Relaxed surfaces of Cu5GeP (P4/mmm)

Miller indices refer to the conventional cell with roughly a = 3.9 Å, c = 6.1 Å. A slab's termination, or an adsorbate's site, needn't be the most stable one. Unless it was free, the lattice is the bulk crystal's, which may come from another functional.

A (112) slab (30 Cu, 6 Ge and 6 P atoms), relaxed in r2SCAN:
42
Lattice="5.4692 0 0 0 8.1343 0 0 0 24.5143" pbc="T T F"
P 2.735 0.384 7.116
Ge 2.735 4.379 7.058
Cu 1.406 2.29 7.174
Cu 4.064 2.29 7.174
Cu 0 4.39 7.296
Cu 1.525 6.516 7.431
Cu 3.944 6.516 7.431
Cu 1.371 0.382 9.02
Cu 4.098 0.382 9.02
P 0 6.574 9.105
Ge 0 2.56 9.212
Cu 2.735 2.545 9.34
Cu 1.405 4.711 9.375
Cu 4.064 4.711 9.375
Cu 1.339 6.738 11.1
Cu 4.13 6.738 11.1
Ge 2.735 0.735 11.25
Cu 0 0.776 11.179
P 2.735 4.863 11.258
Cu 1.386 2.927 11.422
Cu 4.084 2.927 11.422
Cu 1.349 4.927 13.093
Cu 4.12 4.927 13.093
P 0 2.992 13.256
Ge 0 7.12 13.264
Cu 2.735 7.079 13.335
Cu 1.395 1.117 13.414
Cu 4.074 1.117 13.414
Cu 1.33 3.144 15.14
Cu 4.139 3.144 15.14
Cu 0 5.31 15.174
Ge 2.735 5.295 15.302
P 2.735 1.281 15.409
Cu 1.363 7.473 15.494
Cu 4.106 7.473 15.494
Cu 1.21 1.339 17.084
Cu 4.259 1.339 17.084
Cu 2.735 3.465 17.218
Cu 1.329 5.565 17.34
Cu 4.14 5.565 17.34
P 0 7.471 17.399
Ge 0 3.476 17.457

A (101) slab (40 Cu, 8 Ge and 8 P atoms), relaxed in r2SCAN:
56
Lattice="3.8673 0 0 0 14.3123 0 0 0 27.1558" pbc="T T F"
Cu 0 0.221 7.529
Cu 0 11.989 7.921
Cu 0 4.757 8.214
Ge 1.934 6.113 8.177
Ge 1.934 13.319 8.414
P 0 2.526 8.498
Cu 1.934 8.612 8.507
P 0 9.78 8.499
Cu 1.934 1.421 8.588
Cu 0 7.281 9.004
Cu 1.934 10.945 9.29
Cu 1.934 3.777 9.545
Cu 0 0.392 9.888
Cu 0 12.138 10.433
Cu 0 5.287 10.64
Cu 1.934 7.01 10.624
Cu 0 9.612 10.845
Cu 0 2.714 10.964
Cu 1.934 13.638 11.134
P 0 7.429 11.821
Ge 1.934 11.16 11.926
Ge 1.934 4.147 12.037
P 0 0.569 12.09
Cu 1.934 1.689 12.601
Cu 1.934 8.684 12.572
Cu 0 12.68 12.804
Cu 0 5.405 13.07
Cu 0 10.202 13.41
Cu 0 2.907 13.746
Cu 0 7.704 14.085
Cu 0 0.428 14.352
Cu 1.934 4.424 14.584
Cu 1.934 11.42 14.554
Ge 1.934 8.962 15.119
P 0 12.54 15.066
Ge 1.934 1.948 15.23
P 0 5.68 15.335
Cu 1.934 13.783 16.022
Cu 0 10.395 16.191
Cu 0 3.496 16.311
Cu 1.934 6.099 16.532
Cu 0 7.822 16.516
Cu 0 0.971 16.722
Cu 0 12.717 17.268
Cu 1.934 9.332 17.611
Cu 1.934 2.163 17.866
Cu 0 5.827 18.152
Cu 1.934 4.496 18.649
Cu 1.934 11.687 18.568
P 0 3.329 18.656
P 0 10.582 18.658
Ge 1.934 14.102 18.742
Cu 0 8.351 18.942
Ge 1.934 6.995 18.979
Cu 0 1.12 19.235
Cu 0 12.888 19.627

A (001) slab (30 Cu, 6 Ge and 6 P atoms), relaxed in r2SCAN:
42
Lattice="5.4692 0 0 0 5.4692 0 0 0 32.2035" pbc="T T F"
P 0 0 7.333
Cu 1.397 1.397 8.418
Cu 4.072 1.397 8.418
Cu 1.397 4.072 8.418
Cu 4.072 4.072 8.418
Cu 2.735 2.735 10.029
Cu 0 0 10.084
Ge 2.735 0 10.069
Ge 0 2.735 10.069
Cu 1.361 1.361 11.768
Cu 4.108 1.361 11.768
Cu 1.361 4.108 11.768
Cu 4.108 4.108 11.768
P 2.735 2.735 13.038
P 0 0 13.115
Cu 1.378 1.378 14.409
Cu 4.091 1.378 14.409
Cu 1.378 4.091 14.409
Cu 4.091 4.091 14.409
Cu 0 0 16.077
Ge 2.735 0 16.102
Ge 0 2.735 16.102
Cu 2.735 2.735 16.126
Cu 1.356 1.356 17.794
Cu 4.113 1.356 17.794
Cu 1.356 4.113 17.794
Cu 4.113 4.113 17.794
P 2.735 2.735 19.089
P 0 0 19.166
Cu 1.373 1.373 20.436
Cu 4.096 1.373 20.436
Cu 1.373 4.096 20.436
Cu 4.096 4.096 20.436
Ge 2.735 0 22.135
Ge 0 2.735 22.135
Cu 2.735 2.735 22.119
Cu 0 0 22.175
Cu 1.337 1.337 23.785
Cu 4.132 1.337 23.785
Cu 1.337 4.132 23.785
Cu 4.132 4.132 23.785
P 2.735 2.735 24.871

A (100) slab (40 Cu, 8 Ge and 8 P atoms), relaxed in r2SCAN:
56
Lattice="3.8673 0 0 0 12.0423 0 0 0 29.6093" pbc="T T F"
Ge 1.934 6.021 7.177
Cu 0 4.607 7.38
Cu 0 7.436 7.38
P 0 2.72 8.781
P 0 9.323 8.781
Cu 1.934 4.187 8.957
Cu 1.934 7.855 8.957
Cu 0 0 9.157
Cu 1.934 1.651 9.258
Cu 1.934 10.391 9.258
Cu 0 6.021 9.358
Cu 0 4.107 10.821
Cu 0 7.935 10.821
Ge 1.934 6.021 10.873
Cu 0 1.66 11.023
Cu 0 10.382 11.023
Ge 1.934 0 11.061
Cu 0 6.021 12.638
Cu 0 0 12.933
Cu 1.934 1.74 12.926
P 0 3.053 12.879
Cu 1.934 4.372 12.853
Cu 1.934 7.671 12.853
P 0 8.989 12.879
Cu 1.934 10.302 12.926
Ge 1.934 0 14.838
Cu 0 1.675 14.819
Cu 0 4.346 14.791
Ge 1.934 6.021 14.771
Cu 0 7.696 14.791
Cu 0 10.367 14.819
P 0 2.968 16.731
Cu 1.934 4.281 16.683
Cu 0 6.021 16.676
Cu 1.934 7.761 16.683
P 0 9.074 16.731
Cu 1.934 1.65 16.757
Cu 1.934 10.393 16.757
Cu 0 0 16.971
Ge 1.934 6.021 18.548
Cu 0 4.361 18.586
Cu 0 7.682 18.586
Ge 1.934 0 18.736
Cu 0 1.914 18.788
Cu 0 10.128 18.788
Cu 0 0 20.251
Cu 1.934 4.37 20.351
Cu 1.934 7.672 20.351
Cu 0 6.021 20.452
Cu 1.934 1.834 20.652
Cu 1.934 10.208 20.652
P 0 3.301 20.828
P 0 8.741 20.828
Cu 0 1.415 22.23
Cu 0 10.628 22.23
Ge 1.934 0 22.432
